Relaxed structures from a DFT study of the Σ57 (445)[1-10] symmetric tilt grain boundary in bcc Mo

They can include metastable forms and reference structures, such as a clean host or a free molecule. Learned potentials proposed many of the starting structures, and made any amorphous part.

One form of the boundary (Mo130), relaxed in r2SCAN:
130
Lattice="4.4559 0 0 -2.2279 16.8205 0 0 0 27.5913" pbc="T T T"
Mo 1.114 5.515 0.147
Mo -1.114 11.993 0.256
Mo 3.342 1.673 0.556
Mo 1.114 8.169 0.718
Mo -1.114 14.644 0.904
Mo 3.342 4.333 1.191
Mo 1.114 10.816 1.303
Mo 1.114 0.499 1.58
Mo 3.342 7.004 1.782
Mo 1.114 13.462 1.929
Mo 1.114 3.153 2.243
Mo -1.114 9.641 2.366
Mo 1.114 16.118 2.56
Mo 1.114 5.812 2.857
Mo -1.114 12.304 2.986
Mo 3.342 1.973 3.283
Mo 1.114 8.468 3.428
Mo -1.114 14.938 3.599
Mo 3.342 4.639 3.87
Mo 1.114 11.113 3.985
Mo 1.114 0.818 4.325
Mo 3.342 7.319 4.506
Mo 1.114 13.747 4.677
Mo 1.114 3.428 4.967
Mo -1.114 9.914 5.054
Mo 1.114 16.355 5.11
Mo 1.114 6.18 5.556
Mo -1.114 12.705 5.785
Mo 3.342 2.387 6.098
Mo 1.114 8.705 6.21
Mo -1.114 15.296 6.316
Mo 3.342 4.984 6.424
Mo 1.114 11.354 6.473
Mo 3.342 0.171 7.456
Mo 3.342 7.73 7.47
Mo 1.114 4.041 7.624
Mo -1.114 10.342 7.659
Mo 1.114 14.342 7.683
Mo 1.114 1.472 8.133
Mo 1.114 11.945 8.792
Mo 3.342 5.396 8.855
Mo 1.114 9.246 9.003
Mo -1.114 15.668 8.976
Mo 3.342 2.723 9.16
Mo 1.114 6.655 9.582
Mo -1.114 13.105 9.55
Mo 3.342 0.059 9.972
Mo 1.114 3.888 10.298
Mo -1.114 10.444 10.269
Mo 1.114 14.275 10.626
Mo 3.342 7.818 10.653
Mo 1.114 1.281 10.93
Mo 1.114 11.597 11.295
Mo 3.342 5.112 11.355
Mo -1.114 15.431 11.632
Mo 1.114 8.931 11.784
Mo 3.342 2.454 11.971
Mo -1.114 12.801 12.282
Mo 1.114 6.314 12.362
Mo 1.114 16.635 12.653
Mo -1.114 10.119 12.882
Mo 1.114 3.643 13.002
Mo 1.114 13.974 13.319
Mo 3.342 7.474 13.427
Mo 1.114 0.984 13.668
Mo 1.114 11.306 13.942
Mo 3.342 4.827 14.052
Mo -1.114 15.148 14.351
Mo 1.114 8.652 14.514
Mo 3.342 2.177 14.7
Mo -1.114 12.488 14.987
Mo 1.114 6.004 15.098
Mo 1.114 16.322 15.375
Mo -1.114 9.816 15.578
Mo 1.114 3.358 15.725
Mo 1.114 13.668 16.039
Mo 3.342 7.179 16.162
Mo 1.114 0.703 16.355
Mo 1.114 11.009 16.653
Mo 3.342 4.516 16.782
Mo -1.114 14.848 17.079
Mo 1.114 8.353 17.224
Mo 3.342 1.883 17.395
Mo -1.114 12.182 17.665
Mo 1.114 5.708 17.781
Mo 1.114 16.003 18.121
Mo -1.114 9.501 18.301
Mo 1.114 3.074 18.473
Mo 3.342 6.907 18.85
Mo 1.114 13.392 18.763
Mo 1.114 0.465 18.905
Mo 1.114 10.641 19.352
Mo 3.342 4.115 19.581
Mo -1.114 14.433 19.893
Mo 1.114 8.116 20.006
Mo 3.342 1.525 20.112
Mo -1.114 11.837 20.219
Mo 1.114 5.467 20.269
Mo -1.114 9.091 21.266
Mo -1.114 16.649 21.251
Mo 1.114 12.78 21.419
Mo 1.114 2.478 21.478
Mo 3.342 6.478 21.454
Mo 1.114 15.348 21.929
Mo 1.114 4.875 22.588
Mo -1.114 11.424 22.651
Mo 3.342 1.153 22.772
Mo 1.114 7.575 22.799
Mo -1.114 14.097 22.956
Mo 3.342 3.716 23.346
Mo 1.114 10.166 23.378
Mo -1.114 16.762 23.767
Mo 3.342 6.376 24.065
Mo 1.114 12.933 24.094
Mo 1.114 2.545 24.422
Mo -1.114 9.003 24.449
Mo 1.114 15.539 24.726
Mo 1.114 5.224 25.09
Mo -1.114 11.709 25.15
Mo 3.342 1.389 25.428
Mo 1.114 7.89 25.579
Mo -1.114 14.367 25.767
Mo 3.342 4.02 26.078
Mo 1.114 10.506 26.157
Mo 1.114 0.185 26.449
Mo 3.342 6.702 26.677
Mo 1.114 13.177 26.798
Mo 1.114 2.847 27.115
Mo -1.114 9.347 27.223
Mo 1.114 15.836 27.464

One form of the boundary (Mo130), relaxed in r2SCAN:
130
Lattice="4.4559 0 0 -2.2279 16.8205 0 0 0 27.5724" pbc="T T T"
Mo 2.228 10.102 0.015
Mo 0 16.603 0.259
Mo 0 6.275 0.497
Mo 2.228 12.731 0.609
Mo 2.228 2.466 0.944
Mo 0 8.932 1.09
Mo 2.228 15.427 1.257
Mo 2.228 5.106 1.566
Mo 0 11.557 1.664
Mo 0 1.293 1.938
Mo 2.228 7.735 2.117
Mo 0 14.212 2.209
Mo 0 3.943 2.652
Mo 2.228 10.397 2.765
Mo 2.228 0.106 2.962
Mo 0 6.562 3.204
Mo 2.228 13.03 3.27
Mo 2.228 2.795 3.69
Mo 0 9.275 3.832
Mo 2.228 15.795 3.988
Mo 2.228 5.348 4.375
Mo 0 11.819 4.438
Mo 0 1.567 4.562
Mo 2.228 7.999 4.655
Mo 0 14.482 4.675
Mo 0 4.393 5.597
Mo 2.228 10.898 5.625
Mo 2.228 0.666 5.745
Mo 0 6.983 5.868
Mo 2.228 13.479 5.877
Mo 0 15.204 6.945
Mo 0 2.142 7.015
Mo 2.228 8.674 6.987
Mo 2.228 6.01 7.168
Mo 0 12.538 7.161
Mo 2.228 16.418 7.612
Mo 0 9.955 7.665
Mo 2.228 3.436 7.765
Mo 2.228 13.821 8.444
Mo 0 7.323 8.485
Mo 2.228 0.825 8.64
Mo 2.228 11.16 8.736
Mo 0 4.666 8.812
Mo 0 14.956 9.425
Mo 2.228 8.478 9.481
Mo 0 2.006 9.608
Mo 0 12.264 9.905
Mo 2.228 5.794 9.978
Mo 2.228 16.184 10.356
Mo 0 9.682 10.475
Mo 2.228 3.209 10.602
Mo 2.228 13.466 11.003
Mo 0 6.995 11.084
Mo 2.228 0.545 11.338
Mo 2.228 10.827 11.545
Mo 0 4.367 11.652
Mo 0 14.667 12.03
Mo 2.228 8.187 12.145
Mo 0 1.726 12.339
Mo 0 12.001 12.628
Mo 2.228 5.543 12.729
Mo 2.228 15.85 13.037
Mo 0 9.361 13.21
Mo 2.228 2.902 13.352
Mo 2.228 13.17 13.686
Mo 0 6.718 13.801
Mo 2.228 0.217 14.045
Mo 2.228 10.545 14.283
Mo 0 4.09 14.395
Mo 0 14.354 14.73
Mo 2.228 7.889 14.877
Mo 0 1.393 15.043
Mo 0 11.714 15.352
Mo 2.228 5.264 15.45
Mo 2.228 15.528 15.724
Mo 0 9.085 15.903
Mo 2.228 2.608 15.996
Mo 2.228 12.878 16.438
Mo 0 6.424 16.551
Mo 0 16.714 16.748
Mo 2.228 10.258 16.99
Mo 0 3.791 17.057
Mo 0 14.026 17.476
Mo 2.228 7.545 17.618
Mo 0 1.026 17.774
Mo 2.228 5.002 18.224
Mo 0 11.472 18.162
Mo 2.228 15.253 18.348
Mo 0 8.822 18.441
Mo 2.228 2.338 18.461
Mo 0 5.922 19.411
Mo 2.228 12.428 19.383
Mo 0 16.154 19.531
Mo 0 3.342 19.663
Mo 2.228 9.838 19.654
Mo 2.228 1.616 20.731
Mo 0 8.147 20.774
Mo 2.228 14.679 20.801
Mo 2.228 4.283 20.947
Mo 0 10.81 20.955
Mo 0 0.403 21.398
Mo 2.228 6.866 21.451
Mo 0 13.385 21.552
Mo 0 2.999 22.23
Mo 2.228 9.497 22.271
Mo 0 15.996 22.426
Mo 0 5.66 22.522
Mo 2.228 12.154 22.599
Mo 2.228 1.864 23.211
Mo 0 8.343 23.267
Mo 2.228 14.815 23.394
Mo 2.228 4.557 23.691
Mo 0 11.027 23.764
Mo 0 0.636 24.142
Mo 2.228 7.139 24.261
Mo 0 13.612 24.388
Mo 0 3.355 24.79
Mo 2.228 9.826 24.87
Mo 0 16.275 25.124
Mo 0 5.993 25.331
Mo 2.228 12.454 25.438
Mo 2.228 2.154 25.816
Mo 0 8.634 25.931
Mo 2.228 15.095 26.126
Mo 2.228 4.819 26.415
Mo 0 11.277 26.516
Mo 0 0.97 26.823
Mo 2.228 7.46 26.996
Mo 0 13.919 27.138
Mo 0 3.65 27.472

One form of the boundary (Mo134), relaxed in r2SCAN:
134
Lattice="4.4559 0 0 -2.2279 16.8205 0 0 0 28.5028" pbc="T T T"
Mo 2.228 12.861 0.28
Mo 2.228 2.55 0.356
Mo 0 9.028 0.554
Mo 2.228 15.542 0.839
Mo 2.228 5.217 0.956
Mo 0 11.659 1.251
Mo 0 1.358 1.413
Mo 2.228 7.871 1.608
Mo 0 14.34 1.885
Mo 0 4.039 1.997
Mo 2.228 10.501 2.289
Mo 2.228 0.182 2.474
Mo 0 6.702 2.638
Mo 2.228 13.137 2.946
Mo 2.228 2.841 3.043
Mo 0 9.35 3.34
Mo 2.228 15.824 3.542
Mo 2.228 5.509 3.656
Mo 0 11.964 3.998
Mo 0 1.66 4.099
Mo 2.228 8.18 4.35
Mo 0 14.619 4.546
Mo 0 4.322 4.675
Mo 2.228 10.81 5.094
Mo 2.228 0.496 5.172
Mo 0 6.991 5.342
Mo 2.228 13.416 5.633
Mo 2.228 3.097 5.714
Mo 0 9.684 6.14
Mo 2.228 16.178 6.219
Mo 2.228 5.813 6.346
Mo 0 1.905 6.821
Mo 0 12.259 6.787
Mo 2.228 8.396 6.982
Mo 0 14.989 7.038
Mo 0 4.584 7.262
Mo 0 7.284 8.127
Mo 2.228 0.786 8.19
Mo 2.228 13.777 8.241
Mo 2.228 3.421 8.258
Mo 2.228 11.194 8.275
Mo 2.228 5.999 9.09
Mo 2.228 8.591 9.477
Mo 0 14.901 9.453
Mo 0 1.946 9.63
Mo 0 4.735 9.723
Mo 0 12.216 9.687
Mo 2.228 16.182 10.202
Mo 0 9.697 10.308
Mo 2.228 3.058 10.798
Mo 2.228 13.378 10.848
Mo 0 7.026 10.99
Mo 2.228 0.455 11.275
Mo 2.228 10.801 11.412
Mo 0 14.581 11.929
Mo 0 4.162 12.039
Mo 2.228 8.092 12.032
Mo 0 1.552 12.395
Mo 0 11.922 12.49
Mo 2.228 5.469 12.747
Mo 2.228 15.764 12.937
Mo 0 9.279 13.095
Mo 2.228 2.748 13.475
Mo 2.228 13.101 13.547
Mo 0 6.634 13.76
Mo 2.228 0.108 14.014
Mo 2.228 10.424 14.143
Mo 0 3.959 14.531
Mo 0 14.27 14.608
Mo 2.228 7.793 14.805
Mo 0 1.279 15.09
Mo 0 11.604 15.208
Mo 2.228 5.161 15.502
Mo 2.228 15.463 15.665
Mo 0 8.95 15.859
Mo 2.228 2.48 16.136
Mo 2.228 12.782 16.249
Mo 0 6.32 16.54
Mo 0 16.638 16.725
Mo 2.228 10.118 16.889
Mo 0 3.683 17.198
Mo 0 13.979 17.294
Mo 2.228 7.471 17.591
Mo 0 0.997 17.793
Mo 0 11.311 17.908
Mo 2.228 4.857 18.25
Mo 2.228 15.16 18.35
Mo 0 8.641 18.601
Mo 2.228 2.201 18.797
Mo 2.228 12.499 18.927
Mo 0 6.011 19.346
Mo 0 16.325 19.423
Mo 2.228 9.829 19.594
Mo 0 3.404 19.884
Mo 0 13.724 19.965
Mo 2.228 7.137 20.391
Mo 0 0.642 20.471
Mo 0 11.008 20.597
Mo 2.228 4.562 21.039
Mo 2.228 14.915 21.072
Mo 0 8.425 21.233
Mo 2.228 1.831 21.289
Mo 2.228 12.237 21.513
Mo 2.228 9.537 22.378
Mo 0 16.034 22.442
Mo 0 3.044 22.492
Mo 0 5.626 22.527
Mo 0 13.399 22.51
Mo 0 10.821 23.341
Mo 2.228 1.92 23.705
Mo 0 8.23 23.729
Mo 2.228 4.605 23.939
Mo 2.228 14.875 23.881
Mo 2.228 12.086 23.974
Mo 0 0.639 24.454
Mo 2.228 7.124 24.559
Mo 0 13.763 25.05
Mo 0 3.443 25.1
Mo 2.228 9.795 25.242
Mo 0 16.366 25.526
Mo 0 6.02 25.663
Mo 2.228 2.239 26.181
Mo 0 8.729 26.284
Mo 2.228 12.659 26.291
Mo 2.228 15.269 26.647
Mo 2.228 4.898 26.741
Mo 0 11.352 26.998
Mo 0 1.057 27.188
Mo 2.228 7.542 27.346
Mo 0 14.072 27.727
Mo 0 3.72 27.799
Mo 2.228 10.187 28.011
Mo 0 16.712 28.266
Mo 0 6.397 28.394

The cleaved cell (Mo130), relaxed in r2SCAN:
130
Lattice="4.4559 0 0 -2.2279 16.8205 0 0 0 40.5913" pbc="T T F"
Mo 3.342 0.397 7.024
Mo -1.114 10.721 7.228
Mo 1.114 4.187 7.403
Mo 1.114 14.533 7.539
Mo 3.342 8.043 7.733
Mo 1.114 1.532 7.868
Mo 1.114 11.847 8.082
Mo 3.342 5.379 8.268
Mo -1.114 15.679 8.406
Mo 1.114 9.2 8.613
Mo 3.342 2.767 8.727
Mo -1.114 13.089 8.945
Mo 1.114 6.594 9.125
Mo 3.342 0.096 9.44
Mo -1.114 10.423 9.644
Mo 1.114 3.918 9.844
Mo 1.114 14.256 10.041
Mo 3.342 7.774 10.241
Mo 1.114 1.266 10.469
Mo 1.114 11.594 10.682
Mo 3.342 5.107 10.864
Mo -1.114 15.417 11.112
Mo 1.114 8.939 11.313
Mo 3.342 2.448 11.531
Mo -1.114 12.785 11.747
Mo 1.114 6.292 11.932
Mo 1.114 16.601 12.168
Mo -1.114 10.126 12.381
Mo 1.114 3.626 12.563
Mo 1.114 13.941 12.801
Mo 3.342 7.46 12.985
Mo 1.114 0.956 13.207
Mo 1.114 11.3 13.428
Mo 3.342 4.806 13.613
Mo -1.114 15.117 13.844
Mo 1.114 8.649 14.037
Mo 3.342 2.149 14.232
Mo -1.114 12.482 14.481
Mo 1.114 5.991 14.643
Mo 1.114 16.294 14.874
Mo -1.114 9.824 15.075
Mo 1.114 3.34 15.258
Mo 1.114 13.66 15.519
Mo 3.342 7.183 15.675
Mo 1.114 0.68 15.863
Mo 1.114 11.012 16.143
Mo 3.342 4.506 16.304
Mo -1.114 14.839 16.568
Mo 1.114 8.36 16.727
Mo 3.342 1.864 16.907
Mo -1.114 12.184 17.16
Mo 1.114 5.71 17.297
Mo 1.114 15.98 17.624
Mo -1.114 9.501 17.808
Mo 1.114 3.063 17.993
Mo 1.114 13.385 18.268
Mo 1.114 0.448 18.419
Mo 3.342 6.909 18.361
Mo 1.114 10.638 18.859
Mo 3.342 4.102 19.097
Mo -1.114 14.424 19.403
Mo 1.114 8.123 19.523
Mo 3.342 1.512 19.623
Mo -1.114 11.823 19.728
Mo 1.114 5.465 19.78
Mo -1.114 9.082 20.791
Mo -1.114 16.634 20.765
Mo 1.114 12.765 20.934
Mo 1.114 2.462 21.005
Mo 3.342 6.474 20.959
Mo 1.114 15.332 21.427
Mo 1.114 4.871 22.092
Mo -1.114 11.436 22.163
Mo 3.342 1.141 22.274
Mo 1.114 7.575 22.312
Mo -1.114 14.094 22.484
Mo 3.342 3.709 22.845
Mo 1.114 10.167 22.899
Mo -1.114 16.752 23.283
Mo 3.342 6.381 23.572
Mo 1.114 12.934 23.614
Mo 1.114 2.541 23.931
Mo -1.114 9.012 23.974
Mo 1.114 15.538 24.249
Mo 1.114 5.222 24.601
Mo -1.114 11.708 24.68
Mo 3.342 1.385 24.942
Mo 1.114 7.888 25.095
Mo -1.114 14.36 25.291
Mo 3.342 4.014 25.577
Mo 1.114 10.507 25.676
Mo 1.114 0.176 25.953
Mo 3.342 6.705 26.176
Mo 1.114 13.176 26.318
Mo 1.114 2.831 26.609
Mo -1.114 9.339 26.734
Mo 1.114 15.825 26.968
Mo 1.114 5.511 27.228
Mo -1.114 11.989 27.355
Mo 3.342 1.655 27.635
Mo 1.114 8.174 27.807
Mo -1.114 14.643 28.015
Mo 3.342 4.33 28.255
Mo 1.114 10.818 28.407
Mo 1.114 0.483 28.676
Mo 3.342 7.012 28.875
Mo 1.114 13.475 29.042
Mo 1.114 3.141 29.316
Mo -1.114 9.644 29.483
Mo 1.114 16.126 29.73
Mo 1.114 5.811 29.94
Mo -1.114 12.297 30.114
Mo 3.342 1.973 30.377
Mo 1.114 8.478 30.563
Mo -1.114 14.938 30.748
Mo 3.342 4.634 30.98
Mo 1.114 11.132 31.147
Mo 1.114 0.796 31.487
Mo 3.342 7.31 31.66
Mo 1.114 13.797 31.869
Mo 1.114 3.406 32.006
Mo -1.114 9.898 32.192
Mo 1.114 16.4 32.333
Mo 1.114 6.065 32.533
Mo -1.114 12.563 32.723
Mo 3.342 2.247 32.88
Mo 1.114 8.756 33.067
Mo -1.114 15.204 33.191
Mo 3.342 4.941 33.391
Mo 1.114 11.432 33.567

The cleaved cell (Mo130), relaxed in r2SCAN:
130
Lattice="4.4559 0 0 -2.2279 16.8205 0 0 0 40.5913" pbc="T T F"
Mo 1.097 4.202 6.725
Mo 1.097 14.509 6.924
Mo 1.097 1.526 7.229
Mo 1.097 11.902 7.454
Mo 3.325 5.328 7.594
Mo -1.131 15.666 7.771
Mo 1.097 9.218 8.027
Mo 3.325 2.687 8.098
Mo -1.131 13.02 8.31
Mo 1.097 6.608 8.536
Mo 3.325 0.072 8.635
Mo -1.131 10.37 8.903
Mo 1.097 3.923 9.121
Mo 3.325 7.749 9.437
Mo 1.097 14.249 9.362
Mo 1.097 1.258 9.729
Mo 1.097 11.619 9.951
Mo 3.325 5.087 10.145
Mo -1.131 15.414 10.377
Mo 1.097 8.957 10.55
Mo 3.325 2.432 10.79
Mo -1.131 12.758 11.018
Mo 1.097 6.3 11.193
Mo 1.097 16.602 11.428
Mo -1.131 10.113 11.608
Mo 1.097 3.613 11.854
Mo 1.097 13.949 12.094
Mo 3.325 7.467 12.227
Mo 1.097 0.944 12.475
Mo 1.097 11.287 12.707
Mo 3.325 4.804 12.876
Mo -1.131 15.113 13.12
Mo 1.097 8.654 13.311
Mo 3.325 2.132 13.51
Mo -1.131 12.457 13.746
Mo 1.097 5.999 13.904
Mo 1.097 16.29 14.168
Mo -1.131 9.806 14.353
Mo 1.097 3.332 14.524
Mo 1.097 13.644 14.795
Mo 3.325 7.17 14.958
Mo 1.097 0.668 15.14
Mo 1.097 11.007 15.425
Mo 3.325 4.499 15.573
Mo -1.131 14.825 15.84
Mo 1.097 8.351 15.997
Mo 3.325 1.862 16.178
Mo -1.131 12.174 16.436
Mo 1.097 5.694 16.564
Mo 1.097 15.973 16.882
Mo -1.131 9.501 17.075
Mo 1.097 3.051 17.265
Mo 1.097 13.381 17.545
Mo 3.325 6.911 17.629
Mo 1.097 0.434 17.698
Mo 1.097 10.619 18.145
Mo 3.325 4.09 18.365
Mo -1.131 14.421 18.682
Mo 1.097 8.105 18.788
Mo 3.325 1.503 18.896
Mo 1.097 5.452 19.046
Mo -1.131 11.82 19
Mo -1.131 16.643 20.047
Mo -1.131 9.059 20.11
Mo 3.325 6.442 20.216
Mo 1.097 12.773 20.212
Mo 1.097 2.467 20.279
Mo 1.097 15.339 20.715
Mo 1.097 4.886 21.367
Mo -1.131 11.442 21.433
Mo 3.325 1.157 21.549
Mo 1.097 7.603 21.587
Mo -1.131 14.103 21.766
Mo 3.325 3.724 22.124
Mo 1.097 10.192 22.184
Mo -1.131 16.768 22.555
Mo 3.325 6.424 22.827
Mo 1.097 12.943 22.892
Mo 1.097 2.557 23.206
Mo -1.131 9.036 23.259
Mo 1.097 15.553 23.525
Mo 1.097 5.25 23.863
Mo -1.131 11.724 23.96
Mo 3.325 1.398 24.222
Mo 1.097 7.912 24.377
Mo -1.131 14.381 24.567
Mo 3.325 4.037 24.85
Mo 1.097 10.53 24.962
Mo 1.097 0.196 25.245
Mo 3.325 6.719 25.463
Mo 1.097 13.189 25.599
Mo 1.097 2.86 25.879
Mo -1.131 9.366 26.027
Mo 1.097 15.827 26.258
Mo 1.097 5.524 26.499
Mo -1.131 12.025 26.643
Mo 3.325 1.678 26.915
Mo 1.097 8.185 27.084
Mo -1.131 14.658 27.289
Mo 3.325 4.335 27.537
Mo 1.097 10.834 27.694
Mo 1.097 0.491 27.927
Mo 3.325 7.006 28.13
Mo 1.097 13.488 28.353
Mo 1.097 3.173 28.589
Mo -1.131 9.667 28.719
Mo 1.097 16.122 28.993
Mo 1.097 5.825 29.205
Mo -1.131 12.318 29.389
Mo 3.325 1.975 29.64
Mo 1.097 8.476 29.813
Mo -1.131 14.974 30.055
Mo 3.325 4.653 30.277
Mo 1.097 11.123 30.436
Mo 1.097 0.805 30.663
Mo 3.325 7.323 30.875
Mo 1.097 13.774 31.171
Mo 1.097 3.473 31.359
Mo -1.131 9.966 31.459
Mo 1.097 16.383 31.698
Mo 1.097 6.072 31.922
Mo -1.131 12.624 32.052
Mo 3.325 2.238 32.234
Mo 1.097 8.735 32.502
Mo -1.131 15.239 32.58
Mo 3.325 4.936 32.777
Mo 1.097 11.357 33.01
Mo 1.097 1.089 33.072
Mo 3.325 7.599 33.365
Mo -1.131 10.218 33.867
